Relaxed structures from a DFT study of an O vacancy in a stack of monoclinic HfO2(010) between Mo(110) electrodes with 5.6 more O per nm²

They can include metastable forms and reference structures, such as a clean host or a free molecule. Learned potentials proposed many of the starting structures, and made any amorphous part.

A periodic cell (Hf56Mo75O123), relaxed in HSE06:
254
Lattice="10.59 0 0 -1.6816 10.0883 0 -0.1836 -0.7258 30.254" pbc="T T T"
Mo 4.975 2.489 0.039
Mo 2.319 4.415 0.019
Mo 7.825 5.678 0.048
Mo 2.149 1.784 0.071
Mo 7.596 3.099 0.101
Mo -0.243 3.854 0.144
Mo -0.086 6.508 0.144
Mo 0.128 9.187 0.138
Mo 7.548 0.494 0.151
Mo 8.038 8.404 0.209
Mo 3.416 0.749 2.145
Mo 3.732 3.455 2.134
Mo 3.955 6.134 2.132
Mo 4.174 8.807 2.127
Mo 0.723 0.064 2.236
Mo 6.132 1.403 2.15
Mo 0.971 2.731 2.174
Mo 9.086 4.789 2.244
Mo 1.25 5.477 2.236
Mo -1.217 7.436 2.25
Mo 1.494 8.127 2.222
Mo 6.933 9.512 2.194
Mo 8.9 2.117 2.265
Mo 6.407 4.119 2.252
Mo 6.614 6.781 2.255
Mo 7.363 0.429 4.401
Mo 10.075 1.089 4.393
Mo 2.222 1.776 4.398
Mo 4.9 2.428 4.362
Mo 7.625 3.117 4.388
Mo 2.478 4.471 4.378
Mo 5.157 5.112 4.412
Mo 7.887 5.795 4.429
Mo 0.014 6.465 4.441
Mo 2.741 7.158 4.402
Mo 5.437 7.807 4.396
Mo 0.273 9.153 4.422
Mo 2.992 9.826 4.372
Mo -0.246 3.786 4.45
Mo 8.153 8.485 4.463
Mo 6.174 1.4 6.514
Mo 1.038 2.776 6.534
Mo 3.477 0.76 6.587
Mo 8.879 2.077 6.619
Mo 3.7 3.453 6.637
Mo 6.367 4.105 6.551
Mo 9.15 4.786 6.619
Mo 6.643 6.791 6.624
Mo 1.495 8.152 6.623
Mo 4.21 8.834 6.61
Mo 6.93 9.464 6.617
Mo 0.743 0.052 6.655
Mo 1.252 5.472 6.655
Mo 3.942 6.142 6.658
Mo -1.227 7.437 6.677
Mo 3.045 9.858 8.623
Mo 10.158 1.309 8.656
Mo 5.014 2.382 8.703
Mo 7.569 2.96 8.669
Mo 7.832 5.628 8.713
Mo 0.235 9.206 8.703
Mo 7.368 0.393 8.826
Mo 2.225 1.756 8.762
Mo -0.226 3.91 8.831
Mo 2.413 4.308 8.794
Mo 5.258 5.094 8.816
Mo 5.453 7.807 8.826
Mo 0.068 6.559 8.924
Mo 2.673 7.242 8.868
Mo 7.974 8.444 8.889
O 9.294 0.088 9.954
O 3.539 5.464 10.024
O 9.41 5.426 10.163
O -0.932 8.136 10.183
O -0.263 2.535 10.525
O 2.378 2.908 10.527
O 4.054 7.91 10.516
O 2.13 0.253 10.603
O 6.524 5.272 10.582
O 1.354 7.102 10.635
O 6.796 7.862 10.565
O 4.986 2.795 10.675
O 7.747 2.937 10.67
O 7.008 0.372 10.929
Hf 8.79 1.413 11.506
Hf 3.639 1.474 11.463
Hf 8.047 6.423 11.491
Hf 2.922 6.448 11.707
Hf 0.963 3.43 11.937
Hf 0.299 8.675 11.857
Hf 5.47 8.739 11.947
Hf 6.332 3.63 11.952
O 2.061 9.713 12.475
O 2.614 4.687 12.617
O 7.967 4.802 12.724
O 7.191 9.782 12.677
O -1.177 7.359 12.857
O -0.409 2.245 13.043
O 2.25 2.203 13.039
O 4.89 2.287 13.105
O 7.548 2.3 13.143
O 6.761 7.306 13.106
O 4.121 7.376 13.08
O 1.491 7.357 13.157
O 0.065 4.745 13.303
O 5.299 4.811 13.341
O -0.652 9.751 13.381
O 6.288 -0.316 13.55
Hf 8.175 8.703 14.046
Hf 3.676 3.689 14.093
Hf 8.975 3.688 14.091
Hf 2.868 8.77 14.137
Hf 0.165 6.43 14.509
Hf 0.981 1.354 14.553
Hf 6.271 1.428 14.574
Hf 5.472 6.462 14.555
O 9.869 0.326 15.221
O 4.511 0.389 15.231
O 3.726 5.405 15.231
O 9.049 5.392 15.232
O 2.411 2.784 15.577
O 7.723 2.807 15.626
O -1.03 7.817 15.629
O 1.607 7.849 15.641
O 6.906 7.846 15.608
O -0.223 2.785 15.67
O 5.053 2.825 15.712
O 4.249 7.837 15.7
O 1.093 5.392 16.001
O 6.396 5.391 16.029
O 1.903 0.357 16.072
O 7.196 0.381 16.097
Hf 3.636 1.428 16.726
Hf 8.95 1.402 16.697
Hf 2.822 6.459 16.707
Hf 8.12 6.454 16.688
Hf 1.063 3.673 17.122
Hf 6.371 3.67 17.147
Hf 0.244 8.695 17.129
Hf 5.54 8.718 17.142
O 3.651 -0.323 17.823
O 8.96 -0.331 17.816
O 2.796 4.72 17.821
O 8.097 4.734 17.832
O -0.357 2.283 18.193
O 4.934 2.282 18.218
O -1.185 7.321 18.179
O 4.103 7.322 18.215
O 2.284 2.297 18.278
O 7.587 2.288 18.277
O 1.457 7.324 18.289
O 6.754 7.326 18.277
O 0.16 4.721 18.639
O 5.444 4.724 18.648
O 1.022 -0.341 18.659
O 6.301 -0.335 18.662
Hf 3.719 3.684 19.307
Hf 9.016 3.673 19.297
Hf 2.884 8.721 19.302
Hf 8.19 8.696 19.287
Hf 1.01 1.407 19.724
Hf 6.302 1.407 19.736
Hf 5.474 6.458 19.74
Hf 0.184 6.441 19.75
O 9.881 0.342 20.384
O 4.568 0.361 20.426
O 9.049 5.388 20.446
O 3.75 5.39 20.453
O 2.435 2.815 20.821
O 7.739 2.789 20.782
O 1.622 7.837 20.806
O 6.92 7.828 20.802
O -0.201 2.787 20.862
O 5.088 2.795 20.873
O -1.03 7.831 20.872
O 4.268 7.827 20.892
O 7.238 0.331 21.223
O 6.415 5.399 21.23
O 1.919 0.378 21.259
O 1.097 5.404 21.268
Hf 8.958 1.363 21.841
Hf 3.663 1.417 21.91
Hf 8.13 6.45 21.913
Hf 2.848 6.464 21.92
Hf 6.362 3.687 22.327
Hf 0.257 8.735 22.319
Hf 1.084 3.663 22.353
Hf 5.547 8.7 22.356
O 3.662 -0.303 23.037
O 8.982 -0.334 23.024
O 8.071 4.74 23.108
O 2.73 4.768 23.11
O -0.337 2.22 23.337
O 7.599 2.241 23.379
O 4.938 2.302 23.38
O -1.157 7.309 23.397
O 4.119 7.343 23.433
O 1.502 7.363 23.426
O 2.292 2.288 23.495
O 6.774 7.327 23.479
O 6.298 -0.304 23.813
O 5.406 4.749 23.784
O 1.077 -0.369 23.903
O 0.025 4.732 23.888
Hf 9.031 3.461 24.358
Hf 3.726 3.671 24.519
Hf 8.215 8.718 24.512
Hf 2.929 8.782 24.54
Hf 0.327 6.515 24.846
Hf 6.282 1.443 24.918
Hf 5.521 6.438 24.968
Hf 1.112 1.335 25.059
O 10.009 0.287 25.72
O 4.642 0.375 25.7
O 3.867 5.318 25.737
O 7.749 2.864 25.85
O 1.646 7.798 25.924
O -0.243 2.797 25.968
O 5.133 2.828 26.017
O 2.409 2.855 26.013
O -1.028 7.554 26.042
O 6.936 7.933 25.991
O 6.754 5.446 26.227
O 4.288 7.758 26.177
O 7.306 0.366 26.271
O 1.006 5.386 26.391
O 2.133 0.326 26.511
Hf 8.905 1.509 27.07
Hf 3.739 1.672 27.22
Hf 2.807 6.33 27.158
Hf 8.112 6.662 27.397
Hf 5.621 8.819 27.41
Hf 6.469 3.778 27.529
Hf 0.914 3.586 27.622
Hf 0.383 8.625 27.57
O 8.124 4.873 28.216
O 7.409 2.234 28.295
O 8.684 -0.077 28.401
O 2.086 7.795 28.427
O -0.463 2.264 28.498
O 4.754 3.102 28.496
O 2.121 4.954 28.54
O 6.731 7.448 28.545
O 2.22 2.326 28.559
O -0.798 7.241 28.604
O 4.183 0.45 28.74
O 4.209 6.057 28.857
O 1.035 -0.243 28.951
O 4.505 8.772 29.108
Mo 9.881 0.4 30.094
Mo 5.012 4.462 30.173
Mo 2.463 6.362 30.189
Mo 5.332 7.075 30.242
Mo 2.619 9.023 30.176

A periodic cell (Hf56Mo75O123), relaxed in HSE06:
254
Lattice="10.59 0 0 -1.6816 10.0883 0 -0.1836 -0.7258 30.254" pbc="T T T"
Mo 7.864 5.653 0.029
Mo 7.588 0.495 0.115
Mo 4.968 2.496 0.076
Mo 7.633 3.087 0.107
Mo -0.06 6.478 0.096
Mo 8.106 8.325 0.073
Mo 0.18 9.133 0.146
Mo -0.186 3.835 0.15
Mo 6.176 1.388 2.15
Mo 3.753 3.442 2.139
Mo 4.001 6.121 2.128
Mo 4.222 8.793 2.119
Mo 6.992 9.496 2.147
Mo 0.774 0.049 2.164
Mo 3.48 0.723 2.177
Mo 8.96 2.092 2.246
Mo 1.018 2.717 2.191
Mo 9.137 4.779 2.243
Mo 1.299 5.455 2.232
Mo 6.662 6.783 2.225
Mo -1.173 7.417 2.226
Mo 1.528 8.101 2.216
Mo 6.457 4.103 2.251
Mo 7.413 0.412 4.387
Mo 10.104 1.074 4.395
Mo 2.252 1.757 4.385
Mo 4.95 2.423 4.368
Mo 7.665 3.109 4.377
Mo -0.199 3.766 4.428
Mo 2.516 4.468 4.382
Mo 5.192 5.105 4.399
Mo 7.931 5.781 4.428
Mo 0.049 6.447 4.431
Mo 2.781 7.152 4.4
Mo 5.483 7.797 4.382
Mo 8.201 8.48 4.428
Mo 0.304 9.135 4.416
Mo 3.029 9.815 4.355
Mo 6.211 1.391 6.498
Mo 1.07 2.767 6.53
Mo 0.776 0.042 6.65
Mo 3.511 0.753 6.58
Mo 8.921 2.073 6.601
Mo 3.738 3.441 6.636
Mo 6.412 4.097 6.553
Mo 9.178 4.783 6.619
Mo 1.287 5.46 6.642
Mo 6.677 6.783 6.602
Mo 1.53 8.142 6.613
Mo 4.247 8.827 6.607
Mo 6.961 9.45 6.615
Mo 3.978 6.131 6.651
Mo -1.192 7.432 6.668
Mo 3.072 9.85 8.612
Mo 10.183 1.307 8.654
Mo 5.043 2.377 8.7
Mo 7.582 2.947 8.68
Mo 7.868 5.633 8.71
Mo 0.267 9.202 8.698
Mo 7.423 0.41 8.81
Mo 2.253 1.746 8.762
Mo -0.201 3.909 8.828
Mo 2.433 4.309 8.79
Mo 5.283 5.109 8.816
Mo 5.472 7.772 8.83
Mo 0.084 6.564 8.922
Mo 2.702 7.238 8.864
Mo 7.995 8.436 8.883
O 9.314 0.084 9.944
O 3.556 5.467 10.023
O 9.425 5.433 10.161
O -0.902 8.139 10.161
O -0.256 2.533 10.511
O 2.383 2.913 10.518
O 4.069 7.917 10.494
O 2.143 0.257 10.59
O 6.532 5.27 10.57
O 1.375 7.108 10.619
O 6.804 7.863 10.556
O 4.994 2.785 10.668
O 7.747 2.948 10.671
O 7.024 0.366 10.904
Hf 8.79 1.418 11.505
Hf 3.633 1.486 11.48
Hf 8.043 6.421 11.504
Hf 2.925 6.447 11.713
Hf 0.959 3.438 11.939
Hf 0.3 8.684 11.865
Hf 6.325 3.633 11.963
Hf 5.474 8.748 11.952
O 2.057 9.721 12.473
O 2.605 4.691 12.61
O 8.869 -0.3 12.671
O 7.957 4.804 12.724
O -1.181 7.37 12.843
O 2.244 2.208 13.031
O -0.416 2.254 13.033
O 4.882 2.301 13.101
O 7.541 2.302 13.138
O 6.758 7.312 13.098
O 1.487 7.362 13.148
O 4.119 7.39 13.068
O 0.058 4.751 13.297
O 5.288 4.825 13.329
O -0.657 9.76 13.373
O 6.282 -0.302 13.54
Hf 3.67 3.699 14.107
Hf 8.97 3.692 14.103
Hf 8.171 8.71 14.055
Hf 2.864 8.777 14.147
Hf 0.158 6.436 14.518
Hf 0.971 1.362 14.56
Hf 6.263 1.436 14.584
Hf 5.464 6.472 14.562
O 9.857 0.336 15.218
O 4.5 0.4 15.229
O 3.713 5.42 15.222
O 9.036 5.405 15.226
O 2.396 2.789 15.568
O 7.709 2.814 15.622
O -1.042 7.827 15.619
O 1.591 7.856 15.634
O 6.893 7.856 15.601
O -0.236 2.793 15.663
O 5.039 2.838 15.705
O 4.236 7.848 15.692
O 1.08 5.397 15.996
O 6.378 5.4 16.025
O 1.888 0.364 16.069
O 7.181 0.39 16.096
Hf 3.617 1.439 16.738
Hf 8.933 1.414 16.708
Hf 2.802 6.468 16.715
Hf 8.102 6.467 16.699
Hf 1.044 3.679 17.136
Hf 0.221 8.707 17.141
Hf 6.35 3.682 17.16
Hf 5.52 8.728 17.156
O 3.63 -0.313 17.825
O 8.937 -0.315 17.819
O 2.779 4.724 17.81
O 8.08 4.739 17.821
O -0.378 2.296 18.191
O 4.914 2.294 18.215
O -1.211 7.346 18.172
O 4.078 7.34 18.208
O 2.261 2.303 18.27
O 7.568 2.299 18.279
O 1.434 7.332 18.28
O 6.731 7.337 18.272
O 0.138 4.734 18.632
O 5.426 4.737 18.648
O 0.995 -0.323 18.66
O 6.286 -0.326 18.671
Hf 3.698 3.696 19.319
Hf 8.996 3.686 19.305
Hf 2.86 8.728 19.315
Hf 8.163 8.727 19.31
Hf 0.987 1.41 19.75
Hf 6.287 1.417 19.753
Hf 0.155 6.455 19.756
Hf 5.442 6.471 19.751
O 4.554 0.366 20.431
O 9.849 0.371 20.419
O 3.709 5.419 20.428
O 9.01 5.417 20.417
O 2.421 2.802 20.802
O 7.718 2.812 20.787
O 1.583 7.851 20.797
O 6.875 7.86 20.791
O -0.227 2.806 20.869
O 5.066 2.805 20.874
O -1.062 7.845 20.868
O 4.227 7.843 20.9
O 6.371 5.418 21.232
O 1.907 0.372 21.259
O 7.208 0.375 21.253
O 1.066 5.41 21.251
Hf 3.637 1.416 21.915
Hf 8.935 1.435 21.913
Hf 2.792 6.473 21.934
Hf 8.089 6.476 21.906
Hf 6.352 3.686 22.334
Hf 1.056 3.661 22.355
Hf 0.225 8.719 22.351
Hf 5.502 8.732 22.356
O 8.928 -0.295 23.041
O 2.768 4.738 23.038
O 8.072 4.757 23.034
O 3.627 -0.299 23.061
O -0.363 2.293 23.396
O 4.915 2.293 23.39
O 7.561 2.298 23.427
O 1.43 7.344 23.443
O 6.715 7.347 23.442
O -1.216 7.364 23.39
O 4.064 7.352 23.448
O 2.275 2.29 23.49
O 6.252 -0.303 23.836
O 0.123 4.733 23.842
O 5.412 4.738 23.81
O 1.024 -0.316 23.879
Hf 3.7 3.676 24.497
Hf 9.009 3.698 24.486
Hf 8.183 8.751 24.483
Hf 2.867 8.772 24.551
Hf 6.275 1.443 24.93
Hf 0.177 6.427 24.933
Hf 5.464 6.446 24.939
Hf 1.044 1.383 25.025
O 9.975 0.298 25.727
O 3.776 5.344 25.679
O 4.621 0.365 25.761
O 7.701 2.863 25.911
O 6.941 7.86 25.93
O -0.258 2.792 26.018
O 5.088 2.819 26.035
O 2.394 2.854 26.005
O 1.616 7.809 25.956
O -1.01 7.773 26.134
O 4.275 7.756 26.206
O 7.309 0.333 26.282
O 1.051 5.402 26.438
O 6.505 5.436 26.351
O 2.101 0.342 26.507
Hf 8.885 1.505 27.065
Hf 2.801 6.36 27.145
Hf 8.163 6.478 27.119
Hf 3.678 1.676 27.18
Hf 5.693 8.754 27.403
Hf 6.423 3.736 27.544
Hf 0.315 8.63 27.477
Hf 0.84 3.639 27.626
O 7.403 2.201 28.342
O 8.062 4.846 28.256
O 8.692 -0.096 28.422
O -0.462 2.203 28.54
O 2.152 2.361 28.536
O 4.727 3.053 28.531
O 6.812 7.377 28.497
O 2.009 7.788 28.478
O 2.153 4.943 28.556
O -0.877 7.223 28.72
O 3.911 0.493 28.897
O 4.225 6.052 28.873
O 1.123 -0.272 28.961
O 4.511 8.788 29.071
Mo 9.927 0.399 30.082
Mo 2.145 1.019 30.21
Mo 2.161 3.666 30.242
Mo 5.017 4.478 30.192
Mo 2.477 6.355 30.174
Mo 5.404 7.073 30.195
Mo 2.667 8.999 30.212

A periodic cell (Hf56Mo75O123), relaxed in HSE06:
254
Lattice="10.59 0 0 -1.6816 10.0883 0 -0.1836 -0.7258 30.254" pbc="T T T"
Mo 2.337 4.404 0.011
Mo 7.831 5.659 0.038
Mo 7.554 0.502 0.144
Mo 4.954 2.505 0.076
Mo 7.62 3.106 0.096
Mo -0.241 3.838 0.147
Mo -0.079 6.496 0.144
Mo 0.134 9.156 0.141
Mo 8.053 8.405 0.198
Mo 6.145 1.403 2.147
Mo 3.73 3.454 2.14
Mo 3.961 6.133 2.13
Mo 4.191 8.806 2.133
Mo 0.747 0.077 2.208
Mo 3.438 0.734 2.166
Mo 0.985 2.728 2.179
Mo 9.098 4.788 2.246
Mo 1.26 5.472 2.23
Mo 6.626 6.778 2.24
Mo -1.208 7.433 2.244
Mo 1.496 8.121 2.226
Mo 6.948 9.508 2.186
Mo 8.921 2.111 2.258
Mo 6.423 4.118 2.251
Mo 7.38 0.426 4.401
Mo 10.084 1.084 4.39
Mo 2.233 1.774 4.393
Mo 4.915 2.43 4.369
Mo 7.637 3.116 4.386
Mo -0.227 3.779 4.437
Mo 2.489 4.474 4.383
Mo 5.169 5.112 4.407
Mo 7.9 5.791 4.429
Mo 0.024 6.46 4.439
Mo 2.753 7.158 4.403
Mo 5.448 7.805 4.395
Mo 8.169 8.485 4.449
Mo 0.281 9.147 4.421
Mo 3.001 9.828 4.369
Mo 6.185 1.397 6.508
Mo 1.048 2.773 6.532
Mo 3.487 0.758 6.586
Mo 8.894 2.077 6.612
Mo 3.713 3.45 6.635
Mo 6.38 4.103 6.553
Mo 9.161 4.785 6.622
Mo 1.263 5.468 6.65
Mo 6.656 6.79 6.62
Mo 1.504 8.15 6.621
Mo 4.224 8.832 6.61
Mo 6.94 9.462 6.615
Mo 0.753 0.049 6.654
Mo 3.952 6.14 6.659
Mo -1.217 7.435 6.676
Mo 3.05 9.858 8.619
Mo 10.165 1.307 8.653
Mo 5.024 2.384 8.705
Mo 7.573 2.954 8.671
Mo 7.844 5.628 8.712
Mo 0.241 9.206 8.704
Mo 7.382 0.397 8.823
Mo 2.233 1.756 8.76
Mo -0.216 3.909 8.832
Mo 2.418 4.307 8.794
Mo 5.266 5.094 8.814
Mo 5.458 7.803 8.824
Mo 0.069 6.562 8.924
Mo 2.681 7.246 8.867
Mo 7.982 8.443 8.888
O 9.298 0.088 9.951
O 3.546 5.463 10.023
O 9.419 5.423 10.164
O -0.928 8.133 10.187
O -0.258 2.533 10.524
O 2.383 2.907 10.528
O 4.063 7.907 10.517
O 2.133 0.252 10.606
O 6.53 5.275 10.582
O 1.361 7.106 10.635
O 6.802 7.863 10.565
O 4.99 2.797 10.677
O 7.75 2.941 10.672
O 7.013 0.371 10.928
Hf 8.792 1.414 11.504
Hf 3.642 1.475 11.462
Hf 8.054 6.426 11.488
Hf 2.928 6.448 11.705
Hf 0.966 3.431 11.935
Hf 0.303 8.675 11.858
Hf 5.474 8.74 11.945
Hf 6.335 3.634 11.952
O 2.064 9.714 12.476
O 2.617 4.688 12.616
O 8.876 -0.304 12.677
O 7.971 4.806 12.724
O -1.173 7.359 12.86
O -0.407 2.247 13.043
O 2.252 2.204 13.04
O 4.891 2.289 13.106
O 7.55 2.302 13.144
O 6.765 7.308 13.106
O 4.124 7.377 13.081
O 1.495 7.357 13.158
O 0.068 4.746 13.304
O 5.301 4.813 13.342
O -0.65 9.752 13.383
O 6.291 -0.314 13.551
Hf 8.176 8.705 14.046
Hf 3.676 3.691 14.092
Hf 8.976 3.69 14.09
Hf 2.87 8.771 14.136
Hf 0.165 6.432 14.507
Hf 0.981 1.356 14.551
Hf 6.271 1.43 14.572
Hf 5.473 6.464 14.554
O 9.869 0.327 15.223
O 4.512 0.391 15.232
O 3.725 5.407 15.231
O 9.049 5.393 15.233
O 2.41 2.786 15.577
O 7.722 2.809 15.627
O -1.031 7.818 15.631
O 6.906 7.849 15.609
O 1.607 7.852 15.642
O -0.224 2.787 15.671
O 5.052 2.827 15.712
O 4.248 7.838 15.701
O 1.092 5.395 16.002
O 6.395 5.394 16.029
O 1.903 0.36 16.073
O 7.196 0.384 16.097
Hf 3.635 1.431 16.724
Hf 8.948 1.405 16.696
Hf 2.821 6.461 16.706
Hf 8.119 6.456 16.687
Hf 1.061 3.676 17.12
Hf 6.369 3.672 17.146
Hf 0.242 8.698 17.128
Hf 5.538 8.72 17.141
O 3.648 -0.319 17.824
O 8.957 -0.327 17.817
O 2.794 4.723 17.821
O 8.095 4.736 17.832
O -0.36 2.286 18.194
O 4.93 2.284 18.219
O -1.189 7.324 18.18
O 4.1 7.325 18.216
O 2.281 2.3 18.276
O 7.584 2.29 18.278
O 1.454 7.327 18.288
O 6.751 7.328 18.277
O 0.156 4.723 18.639
O 5.442 4.726 18.648
O 1.018 -0.339 18.658
O 6.297 -0.332 18.662
Hf 3.715 3.687 19.305
Hf 9.011 3.675 19.295
Hf 2.88 8.724 19.3
Hf 8.185 8.698 19.286
Hf 1.005 1.41 19.72
Hf 6.297 1.41 19.734
Hf 0.179 6.445 19.747
Hf 5.47 6.461 19.737
O 9.877 0.343 20.386
O 4.565 0.362 20.428
O 9.044 5.391 20.446
O 3.745 5.394 20.451
O 2.43 2.818 20.817
O 7.734 2.793 20.782
O 1.616 7.843 20.803
O 6.912 7.832 20.802
O -0.207 2.789 20.862
O 5.082 2.797 20.874
O -1.037 7.833 20.873
O 4.262 7.829 20.891
O 7.233 0.334 21.221
O 6.41 5.4 21.229
O 1.918 0.38 21.254
O 1.092 5.408 21.263
Hf 8.95 1.365 21.838
Hf 3.657 1.42 21.908
Hf 2.841 6.468 21.915
Hf 8.121 6.451 21.91
Hf 1.077 3.665 22.346
Hf 6.355 3.688 22.326
Hf 0.25 8.741 22.316
Hf 5.536 8.705 22.355
O 3.65 -0.293 23.048
O 8.969 -0.33 23.024
O 8.063 4.744 23.111
O 2.722 4.772 23.103
O -0.346 2.221 23.34
O 7.59 2.244 23.378
O 4.93 2.302 23.383
O -1.167 7.309 23.399
O 1.493 7.365 23.415
O 4.107 7.352 23.433
O 2.282 2.292 23.485
O 6.761 7.33 23.475
O 6.283 -0.294 23.811
O 5.397 4.753 23.782
O 1.063 -0.365 23.896
O 0.02 4.729 23.883
Hf 9.02 3.461 24.358
Hf 3.716 3.676 24.512
Hf 8.203 8.722 24.506
Hf 2.922 8.788 24.541
Hf 0.317 6.513 24.828
Hf 6.273 1.449 24.924
Hf 5.508 6.44 24.966
Hf 1.1 1.344 25.052
O 10.006 0.287 25.718
O 4.648 0.366 25.745
O 3.84 5.327 25.726
O 7.736 2.861 25.846
O 1.633 7.798 25.904
O -0.256 2.803 25.975
O 2.413 2.846 25.997
O 5.117 2.831 26.018
O -1.033 7.555 26.038
O 6.93 7.928 25.985
O 6.726 5.443 26.233
O 4.278 7.761 26.173
O 7.309 0.361 26.261
O 0.978 5.4 26.396
O 2.123 0.323 26.493
Hf 8.899 1.501 27.068
Hf 3.706 1.688 27.213
Hf 2.794 6.341 27.159
Hf 8.096 6.656 27.393
Hf 5.615 8.817 27.408
Hf 6.461 3.774 27.535
Hf 0.346 8.608 27.521
Hf 0.852 3.628 27.646
O 8.137 4.862 28.192
O 7.405 2.225 28.291
O 8.686 -0.089 28.392
O 2.044 7.821 28.405
O -0.466 2.228 28.513
O 2.176 2.369 28.523
O 4.748 3.071 28.495
O 2.104 4.971 28.544
O 6.714 7.44 28.544
O -0.834 7.255 28.606
O 4.198 6.071 28.84
O 1.085 -0.257 28.936
O 3.932 0.491 28.877
O 4.474 8.819 29.086
Mo 9.905 0.404 30.081
Mo 2.073 1.043 30.234
Mo 5.017 4.463 30.167
Mo 2.487 6.357 30.195
Mo 5.331 7.078 30.232
Mo 2.625 8.992 30.208
